Relaxed surfaces of HfW7N12 (P-31m)

Miller indices refer to the conventional cell with roughly a = 5.0 Å, c = 10.3 Å. A slab's termination, or an adsorbate's site, needn't be the most stable one. Unless it was free, the lattice is the bulk crystal's, which may come from another functional.

A (0001) slab (2 Hf, 24 N and 14 W atoms), relaxed in r2SCAN:
40
Lattice="5.0098 0 0 0 8.6771 0 0 0 25.3554" pbc="T T F"
Hf 4.988 0 7.829
N 3.34 0 8.894
N 0.81 1.426 8.876
N 0.81 7.251 8.876
N 3.305 2.883 8.996
N 0.845 4.339 9.005
N 3.305 5.794 8.996
W 1.646 2.855 10.143
W 4.203 4.339 10.07
W 1.646 5.822 10.143
W 1.708 0 10.205
W 4.128 1.497 10.206
W 4.128 7.18 10.206
N 3.393 0 11.447
N 0.803 1.401 11.433
N 3.298 2.949 11.445
N 0.892 4.339 11.434
N 3.298 5.728 11.445
N 0.803 7.277 11.433
W 2.48 4.339 12.63
W 0.025 0 12.725
N 1.613 0 13.921
N 4.217 1.389 13.911
N 1.701 2.938 13.923
N 4.121 4.339 13.909
N 1.701 5.739 13.923
N 4.217 7.288 13.911
W 3.387 2.842 15.149
W 0.797 4.339 15.15
W 3.387 5.836 15.149
W 0.859 1.484 15.213
W 0.859 7.193 15.213
W 3.312 0 15.286
N 1.66 0 16.351
N 4.21 1.455 16.359
N 4.21 7.222 16.359
N 1.695 2.912 16.48
N 4.175 4.339 16.461
N 1.695 5.765 16.48
Hf 2.526 4.339 17.526

A (0001) slab (1 Hf, 12 N and 7 W atoms), relaxed in r2SCAN with the first 10 atoms held:
20
Lattice="5.0098 0 0 -2.5049 4.3386 0 0 0 23.9065" pbc="T T F"
N 3.402 0 9.992
N 0.804 1.392 9.992
N -1.701 2.946 9.992
W 0 0 11.229
N 1.608 0 12.466
N -0.804 1.392 12.466
N 1.701 2.946 12.466
W 3.274 0 13.732
W 0.868 1.503 13.732
W -1.637 2.835 13.732
N 3.371 0 7.576
N 0.819 1.419 7.576
N -1.686 2.92 7.576
W 1.716 0 8.672
W -0.858 1.486 8.672
W 1.647 2.852 8.672
N 1.644 0 15.035
N -0.822 1.424 15.035
N 1.683 2.915 15.035
Hf 0 0 16.151

A (10-12) slab (4 Hf, 48 N and 28 W atoms), relaxed in r2SCAN:
80
Lattice="5.0098 0 0 0 13.5103 0 0 0 28.6992" pbc="T T F"
N 3.262 1.008 7.543
N 3.306 11.257 7.947
W 4.209 13.015 8.055
N 1.458 6.766 8.343
N 0.953 0.025 8.504
N 1.684 3.178 8.964
W 0.938 5.192 8.974
W 1.692 11.734 8.989
N 0.845 9.901 9.146
W 2.499 1.385 9.254
N 4.186 5.771 9.358
Hf 0.059 7.936 9.476
N 3.326 12.944 9.738
W 3.362 4.092 9.939
W 4.195 10.903 9.94
N 4.104 2.187 10.111
N 3.389 8.982 10.239
N 1.694 5.021 10.76
N 0.84 11.799 10.842
W 0.769 3.096 10.954
W 1.744 9.933 11.072
N 1.657 1.239 11.154
N 0.828 8.064 11.351
N 4.092 4.026 11.788
N 3.428 10.913 11.868
W 3.333 2.109 12.087
W 4.161 9 12.209
N 4.187 0.203 12.376
N 3.329 7.124 12.555
W 5.009 11.882 12.747
N 1.659 3.113 12.818
Hf 2.496 5.14 12.819
N 0.815 10.031 12.948
W 0.84 1.241 13.103
W 1.658 8.137 13.277
N 1.611 12.828 13.465
N 0.877 6.244 13.655
N 4.17 2.164 13.955
N 3.323 9.088 14.142
W 3.279 0.302 14.267
W 4.235 7.213 14.432
N 4.192 11.938 14.557
N 3.344 5.351 14.744
N 1.628 1.271 15.044
N 0.894 8.197 15.234
W 0.847 12.888 15.422
W 1.665 6.274 15.596
N 1.69 10.994 15.751
Hf 0.009 2.375 15.88
N 0.846 4.402 15.881
W 2.506 9.143 15.952
N 4.185 0.391 16.144
N 3.328 7.312 16.323
W 3.354 12.025 16.49
W 4.182 5.406 16.612
N 4.087 10.112 16.831
N 3.422 3.489 16.911
N 1.677 12.961 17.348
N 0.848 6.276 17.546
W 0.761 11.092 17.627
W 1.736 4.419 17.745
N 0.811 2.494 17.94
N 1.665 9.227 17.857
N 4.126 12.043 18.46
N 3.411 5.328 18.588
W 4.153 3.423 18.761
W 3.319 10.122 18.759
N 4.189 8.082 18.962
Hf 2.446 13.089 19.223
N 3.329 1.744 19.341
W 0.006 6.13 19.445
N 1.659 11.125 19.553
W 1.566 2.323 19.726
N 0.821 4.337 19.736
W 0.813 9.292 19.71
N 1.552 7.49 20.195
N 1.046 0.749 20.356
W 3.305 8.01 20.644
N 4.209 9.768 20.752
N 4.253 6.507 21.157

A (10-13) slab (4 Hf, 48 N and 28 W atoms), relaxed in r2SCAN with the first 33 atoms held:
80
Lattice="5.0098 0 0 2.5049 16.6326 0 0 0 25.7035" pbc="T T F"
N 5.821 8.448 10.843
W 1.637 10.331 10.912
N 5.907 12.296 10.967
N 4.206 16.142 11.068
W 0.769 1.387 11.192
N 1.694 3.249 11.277
N 3.388 7.349 11.718
W 4.142 9.289 11.741
N 3.309 11.207 11.833
W 2.505 13.066 11.935
N 6.711 14.925 12.036
W 3.373 0.21 12.128
N 4.127 2.15 12.151
N 5.821 6.25 12.592
W 1.736 8.113 12.677
N 5.814 9.99 12.801
N 4.112 13.836 12.902
N 1.694 1.051 13.026
W 3.373 15.801 12.957
Hf 2.505 3.052 13.285
N 3.316 5.053 13.544
W 4.142 6.936 13.613
N 3.402 8.901 13.668
N 6.711 12.747 13.769
W 5.779 14.624 13.893
N 6.704 16.487 13.978
N 0.883 3.954 14.419
W 1.637 5.894 14.443
N 5.814 7.811 14.535
W 5.01 9.671 14.636
N 4.206 11.53 14.737
W 3.373 13.448 14.829
N 4.127 15.388 14.853
N 2.084 4.927 7.02
N 1.817 8.05 7.389
W 1.184 6.406 7.798
N 3.265 11.932 8.027
N 3.769 15.658 8.013
Hf 2.419 9.893 8.079
N 4.395 6.342 8.29
N 4.295 3.014 8.381
W 3.365 4.688 8.433
W 4.119 13.878 8.409
N 5.843 10.742 8.963
N 5.87 14.526 9.028
W 6.647 12.708 9.154
N 1.73 1.666 9.285
W 4.942 16.392 9.359
W 0.902 3.59 9.457
N 1.76 5.632 9.494
N 3.312 9.609 9.851
W 4.207 11.517 9.957
N 3.35 13.464 10.119
N 4.113 0.578 10.162
W 3.385 2.545 10.252
N 4.255 4.456 10.391
Hf 5.007 6.407 10.704
N 3.353 2.904 15.301
W 4.213 4.754 15.388
N 3.316 6.676 15.504
N 1.747 10.363 15.515
W 5.903 12.38 15.663
N 6.689 14.255 15.78
Hf 2.456 16.236 16.037
N 0.844 1.62 16.101
W 1.67 3.59 16.332
N 0.837 5.545 16.397
W 3.376 11.292 16.591
N 4.342 9.564 16.688
N 4.236 12.999 16.703
W 4.202 2.593 17.113
W 2.4 6.302 17.103
N 3.459 0.776 17.228
W 6.194 9.597 17.22
N 3.328 4.51 17.35
W 1.701 1.147 17.799
N 1.947 7.926 17.848
N 1.785 11.21 17.879
N 3.366 16.227 17.931
N 0.794 2.919 18.189

A (11-25) slab (7 Hf, 84 N and 49 W atoms), relaxed in r2SCAN with the first 53 atoms held:
140
Lattice="8.6771 0 0 -4.3386 16.251 0 0 0 25.6191" pbc="T T F"
N 1.392 3.131 10.806
N 7.285 3.131 10.806
N 4.339 3.203 10.865
W 4.339 5.23 10.936
N 4.339 7.257 11.008
N -1.392 7.329 11.067
N 1.392 7.329 11.067
W 4.339 9.348 11.094
N -1.405 15.869 11.135
N 1.405 15.869 11.135
W -1.503 9.424 11.157
W 1.503 9.424 11.157
N 4.339 15.924 11.181
Hf 0 14.321 11.734
W 2.835 2.966 12.312
W 5.842 2.966 12.312
N 4.339 12.717 12.288
N -1.405 12.772 12.334
N 1.405 12.772 12.334
W 0 3.042 12.375
N 2.946 5.061 12.402
N 5.731 5.061 12.402
N 0 5.133 12.461
W 0 7.16 12.533
N 0 9.187 12.604
N 1.405 1.548 12.731
N 7.273 1.548 12.731
N 2.946 9.259 12.663
N 5.731 9.259 12.663
W 0 11.278 12.69
N 4.339 1.604 12.777
W -2.835 11.354 12.753
W 2.835 11.354 12.753
Hf 0 0 13.331
W 1.503 4.897 13.908
W 7.174 4.897 13.908
N 0 14.647 13.885
N -2.934 14.703 13.93
N 2.934 14.703 13.93
W 4.339 4.973 13.971
N -1.392 6.992 13.998
N 1.392 6.992 13.998
N 4.339 7.064 14.057
W 4.339 9.091 14.129
N 4.339 11.118 14.2
N 2.934 3.479 14.327
N 5.743 3.479 14.327
N -1.392 11.19 14.26
N 1.392 11.19 14.26
W 4.339 13.209 14.286
W -1.503 13.285 14.349
W 1.503 13.285 14.349
N 0 3.534 14.373
N 4.339 13.042 6.377
N 0 6.185 6.975
N 2.989 6.472 7.4
N 5.688 6.472 7.4
N 4.339 3.299 7.53
W -2.962 13.535 7.55
W 2.962 13.535 7.55
N -2.858 15.434 7.596
N 2.858 15.434 7.596
N 0 15.67 7.592
N -1.411 12.269 7.669
N 1.411 12.269 7.669
W 0 13.477 7.668
N 1.326 3.65 7.849
N 7.351 3.65 7.849
W 4.339 1.511 8.016
W 4.339 5.252 7.995
W -1.43 5.491 7.99
W 1.43 5.491 7.99
Hf 0 10.489 8.708
N 4.339 8.794 9.12
N -1.404 8.961 9.061
N 1.404 8.961 9.061
W -1.484 15.386 9.111
W 1.484 15.386 9.111
W 4.339 15.438 9.102
N 0 1.288 9.234
N 2.919 1.26 9.224
N 5.758 1.26 9.224
W 0 3.289 9.2
N 0 5.39 9.468
N 2.967 5.353 9.54
N 5.71 5.353 9.54
W 2.867 7.487 9.503
W 5.811 7.487 9.503
N -2.942 13.906 9.543
N 2.942 13.906 9.543
W 0 7.489 9.55
N 0 13.995 9.566
Hf 4.339 12.453 10.314
W 1.461 1.066 10.727
W 7.216 1.066 10.727
N 0 10.837 10.659
N 2.933 10.865 10.721
N 5.744 10.865 10.721
W 4.339 1.102 10.797
Hf 4.339 1.914 14.725
N 0 0.286 15.522
N 2.946 0.452 15.521
N 5.732 0.452 15.521
W 0 6.833 15.528
W 2.825 6.856 15.514
W 5.852 6.856 15.514
N 2.906 8.968 15.51
N 5.771 8.968 15.51
N 0 8.957 15.605
N 0 13.068 15.836
W 0 11.075 15.885
N -2.91 13.035 15.87
N 2.91 13.035 15.87
N -1.396 5.376 15.996
N 1.396 5.376 15.996
W -2.849 15.163 15.98
W 0 15.154 15.963
W 2.849 15.163 15.98
N 4.339 5.472 16.081
Hf 0 3.721 16.373
W -1.481 8.865 17.027
W 1.481 8.865 17.027
W 4.339 9.14 16.977
W 4.339 12.827 17.053
N -1.331 10.7 17.205
N 1.331 10.7 17.205
N 1.322 2.232 17.327
N 7.355 2.232 17.327
W 0 0.705 17.428
W 2.74 0.952 17.415
W 5.937 0.952 17.415
N -1.443 15.225 17.446
N 1.443 15.225 17.446
N 4.339 10.949 17.547
N 4.339 14.827 17.535
N 2.932 7.558 17.646
N 5.745 7.558 17.646
Hf 4.339 6.204 17.916
N 0 8.13 17.985
N 4.339 1.662 18.108

A (11-23) slab (6 Hf, 72 N and 42 W atoms), relaxed in r2SCAN with the first 48 atoms held:
120
Lattice="8.6771 0 0 -4.3386 12.7947 0 0 0 27.164" pbc="T T F"
N 0 9.078 11.479
N -2.946 9.133 11.555
N 2.946 9.133 11.555
N 2.934 3.12 11.723
N 5.743 3.12 11.723
W -1.503 4.598 11.672
W 1.503 4.598 11.672
N 0 3.162 11.782
W 4.339 4.656 11.752
Hf 4.339 1.471 11.918
W 0 11.081 12.084
N -1.405 12.617 12.113
N 1.405 12.617 12.113
N 4.339 12.575 12.054
W -2.835 11.139 12.164
W 2.835 11.139 12.164
N -1.392 6.604 12.281
N 1.392 6.604 12.281
N 4.339 6.659 12.357
W 4.339 8.604 12.932
N 4.339 10.549 13.506
N -1.392 10.604 13.582
N 1.392 10.604 13.582
W 2.835 6.069 13.699
W 5.842 6.069 13.699
N -1.405 4.591 13.751
N 1.405 4.591 13.751
N 4.339 4.634 13.809
W 0 6.127 13.779
Hf 0 2.942 13.945
N 1.405 1.293 14.14
N 4.339 1.251 14.082
N 7.273 1.293 14.14
W 4.339 12.552 14.111
W -1.503 12.611 14.191
W 1.503 12.611 14.191
N 2.946 8.075 14.308
N 5.731 8.075 14.308
N 0 8.13 14.384
W 0 10.075 14.959
N 0 12.02 15.534
N -2.946 12.075 15.609
N 2.946 12.075 15.609
W -1.503 7.54 15.726
W 1.503 7.54 15.726
N 2.934 6.062 15.778
N 5.743 6.062 15.778
W 4.339 7.598 15.806
N 0 1.123 6.853
N 4.338 6.781 7.37
N 2.996 0.271 7.505
N 5.681 0.27 7.507
W 1.592 1.559 7.727
W 7.085 1.558 7.727
W 4.339 1.754 7.804
N 4.339 9.539 8.027
N -1.39 9.685 7.98
N 1.389 9.685 7.98
Hf 0 11.453 8.004
W 0 8.276 8.14
N 1.449 3.479 8.19
N 7.229 3.479 8.191
N 4.339 3.761 8.165
W 2.982 8.135 8.154
W 5.695 8.135 8.154
W 4.338 5.604 8.967
N -1.388 7.65 9.465
N 1.388 7.651 9.465
W 0 3.194 9.642
W 2.846 3.156 9.637
W 5.832 3.156 9.637
N 4.338 7.648 9.613
N 1.381 1.576 9.687
N 7.296 1.576 9.687
N 4.339 1.696 9.746
N 0 11.139 9.996
W 4.338 9.647 10.111
W -1.505 9.665 10.107
W 1.505 9.665 10.107
N -2.915 11.167 10.063
N 2.915 11.167 10.062
Hf 4.338 12.761 10.096
N 2.934 5.163 10.235
N 5.743 5.164 10.235
N 0 5.18 10.289
W -0.001 7.092 10.982
N -0.006 6.077 15.869
Hf 4.288 4.38 15.976
W 4.338 1.228 16.093
N -0.03 2.709 16.145
W 1.46 1.246 16.2
W 7.212 1.221 16.209
N 2.927 2.745 16.208
N 5.74 2.742 16.279
N -1.405 9.565 16.302
N 1.452 9.588 16.255
N 4.363 9.623 16.355
W 4.471 11.452 17.237
N 2.908 0.625 17.546
N 5.779 0.588 17.542
N -0.018 0.659 17.587
W -2.826 8.967 17.726
W 2.807 9.138 17.667
W 0.033 9.272 17.715
Hf 0.186 5.979 17.869
N -1.343 7.625 17.939
N 1.416 7.618 17.914
N 1.273 4.207 18.039
N 4.34 7.92 18.109
W 0.054 2.735 18.211
N 4.34 4.027 18.218
W 2.764 2.612 18.347
W 5.623 2.723 18.348
N -2.938 10.786 18.37
N 3.049 10.783 18.409
W 0.01 12.781 18.555
N 0.021 10.845 18.742
N 7.191 3.556 18.976
N 1.398 2.139 19.48
N 4.41 1.631 19.574

A (11-22) slab (5 Hf, 60 N and 35 W atoms), relaxed in r2SCAN:
100
Lattice="8.6771 0 0 0 11.5036 0 0 0 26.5438" pbc="T T F"
N 1.383 5.71 7.496
N 7.294 5.71 7.496
N 0 2.93 7.967
N 0 8.457 8.334
W 0 4.856 8.463
W 1.542 7.29 8.503
W 7.136 7.29 8.503
N 2.957 0.865 8.577
N 5.72 0.865 8.577
W 4.339 7.403 8.583
N 2.96 8.889 8.614
N 5.717 8.889 8.614
Hf 4.339 10.503 8.94
N 0 0.609 9.107
W 1.392 1.958 9.116
W 7.285 1.958 9.116
W 4.339 2.003 9.228
N 0 6.466 9.7
N 2.96 6.587 9.806
N 5.717 6.587 9.806
N 1.407 3.846 9.949
N 7.27 3.846 9.949
N 4.339 3.941 9.98
W 0 8.376 10.664
W 2.83 8.453 10.73
W 5.848 8.453 10.73
N 1.403 9.897 10.931
N 4.339 9.932 10.872
N 7.274 9.897 10.931
N 4.339 1.643 11.133
N 1.41 1.672 11.109
N 7.267 1.672 11.109
W 4.339 5.696 11.062
Hf 0 0.015 11.178
W 2.842 3.155 11.278
W 5.835 3.155 11.278
W 0 3.218 11.352
N 4.339 7.608 11.909
N 1.399 7.624 12.014
N 7.278 7.624 12.014
N 2.927 5.02 12.272
N 5.75 5.02 12.272
N 0 5.061 12.32
W 4.339 9.462 12.927
W 1.479 9.47 12.986
W 7.198 9.47 12.986
N 0 10.929 13.195
N 2.924 10.951 13.217
N 5.753 10.951 13.217
Hf 4.339 1.091 13.272
N 2.924 2.735 13.327
N 5.753 2.735 13.327
N 0 2.757 13.349
W 0 6.843 13.272
W 1.479 4.216 13.558
W 4.339 4.224 13.617
W 7.198 4.216 13.558
N 0 8.624 14.224
N 2.927 8.665 14.272
N 5.75 8.665 14.272
N 1.399 6.061 14.529
N 7.278 6.061 14.529
N 4.339 6.078 14.635
W 0 10.467 15.192
W 2.842 10.53 15.266
W 5.835 10.53 15.266
N 1.41 0.51 15.435
N 4.339 0.539 15.41
N 7.267 0.51 15.435
Hf 0 2.167 15.366
W 4.339 7.989 15.482
N 1.403 3.788 15.613
N 7.274 3.788 15.613
N 4.339 3.753 15.672
W 2.83 5.232 15.814
W 5.848 5.232 15.814
W 0 5.309 15.88
N 4.339 9.744 16.564
N 1.407 9.839 16.595
N 7.27 9.839 16.595
N 2.96 7.099 16.738
N 5.717 7.099 16.738
N 0 7.22 16.844
W 4.339 0.179 17.316
W 1.392 0.223 17.428
W 7.285 0.223 17.428
N 0 1.573 17.437
Hf 4.339 3.183 17.604
N 2.96 4.797 17.929
N 5.717 4.797 17.929
N 2.957 1.316 17.967
N 5.72 1.316 17.967
W 4.339 6.283 17.96
W 1.542 6.396 18.041
W 7.136 6.396 18.041
W 0 8.83 18.08
N 0 5.229 18.21
N 0 10.755 18.577
N 1.383 7.975 19.048
N 7.294 7.975 19.048

A (2-1-14) slab (6 Hf, 72 N and 42 W atoms), relaxed in r2SCAN:
120
Lattice="8.6771 0 0 0 14.4092 0 0 0 25.1285" pbc="T T F"
N 0 2.919 6.395
W 1.4 2.639 7.624
W 7.278 2.639 7.624
N 2.948 4.023 7.693
N 5.729 4.023 7.693
N 4.339 0.428 7.806
N 1.456 0.705 7.792
N 7.221 0.705 7.792
W 4.339 2.554 7.77
N 0 7.341 7.996
N 4.339 10.421 8.046
W 4.339 5.339 8.216
N 1.334 10.127 8.158
N 7.344 10.127 8.158
N 3.034 7.065 8.321
N 5.643 7.065 8.321
Hf 4.339 12.53 8.267
W 1.426 8.426 8.683
W 7.251 8.426 8.683
W 4.339 8.752 8.774
W 0 0.764 9.267
W 2.855 0.788 9.251
W 5.822 0.788 9.251
N 1.383 2.325 9.635
N 7.294 2.325 9.635
N 0 13.108 9.61
N 2.92 13.091 9.578
N 5.757 13.091 9.578
N 4.339 2.203 9.662
Hf 0 10.924 9.712
W 0 3.709 10.114
N 1.413 5.141 10.133
N 7.264 5.141 10.133
N 4.339 5.17 10.075
N 0 8.739 10.128
N 2.957 8.736 10.161
N 5.72 8.736 10.161
W 2.83 6.629 10.412
W 5.847 6.629 10.412
W 0 6.656 10.404
W 1.474 13.438 11.055
W 4.339 13.391 11.107
W 7.204 13.438 11.055
N 2.946 0.511 11.335
N 5.731 0.511 11.335
N 0 0.512 11.389
N 1.395 11.385 11.383
N 7.282 11.385 11.383
N 4.339 11.336 11.484
W 4.339 1.918 11.804
N 4.339 6.966 11.833
Hf 4.339 9.124 11.786
N 1.432 6.963 11.874
N 7.245 6.963 11.874
N 0 3.436 11.981
N 2.953 3.407 12.005
N 5.724 3.407 12.005
W 4.339 4.951 12.232
W 1.506 4.915 12.26
W 7.171 4.915 12.26
W 0 11.675 12.896
W 2.833 11.711 12.868
W 5.844 11.711 12.868
N 1.386 13.219 13.124
N 4.339 13.19 13.147
N 7.291 13.219 13.124
W 0 0.299 13.325
Hf 0 7.502 13.343
N 0 9.66 13.295
N 2.907 9.663 13.254
N 5.771 9.663 13.254
N 0 5.29 13.645
N 4.339 1.705 13.74
N 2.944 5.241 13.746
N 5.734 5.241 13.746
N 1.392 1.706 13.793
N 7.285 1.706 13.793
W 0 3.235 14.021
W 2.865 3.188 14.074
W 5.812 3.188 14.074
W 1.509 9.997 14.716
W 4.339 9.97 14.724
W 7.168 9.997 14.716
N 1.381 7.89 14.968
N 4.339 7.887 15
N 7.296 7.89 14.968
N 2.925 11.485 14.996
N 5.752 11.485 14.996
W 4.339 12.917 15.014
N 0 11.456 15.053
Hf 4.339 5.702 15.417
N 0 0.014 15.466
N 4.339 3.518 15.519
N 2.956 14.301 15.494
N 5.722 14.301 15.494
N 1.418 3.535 15.55
N 7.259 3.535 15.55
W 1.483 1.428 15.878
W 7.194 1.428 15.878
W 4.339 1.453 15.861
W 0 7.874 16.354
W 2.913 8.2 16.446
W 5.765 8.2 16.446
N 1.304 9.561 16.808
N 7.373 9.561 16.808
Hf 0 4.096 16.862
W 0 11.287 16.912
N 3.005 6.499 16.97
N 5.672 6.499 16.97
N 0 6.205 17.082
N 4.339 9.285 17.132
N 2.882 1.512 17.337
N 5.795 1.512 17.337
N 0 1.789 17.322
N 1.39 12.603 17.435
N 7.287 12.603 17.435
W 0 14.072 17.359
W 2.939 13.987 17.504
W 5.738 13.987 17.504
N 4.339 13.707 18.733
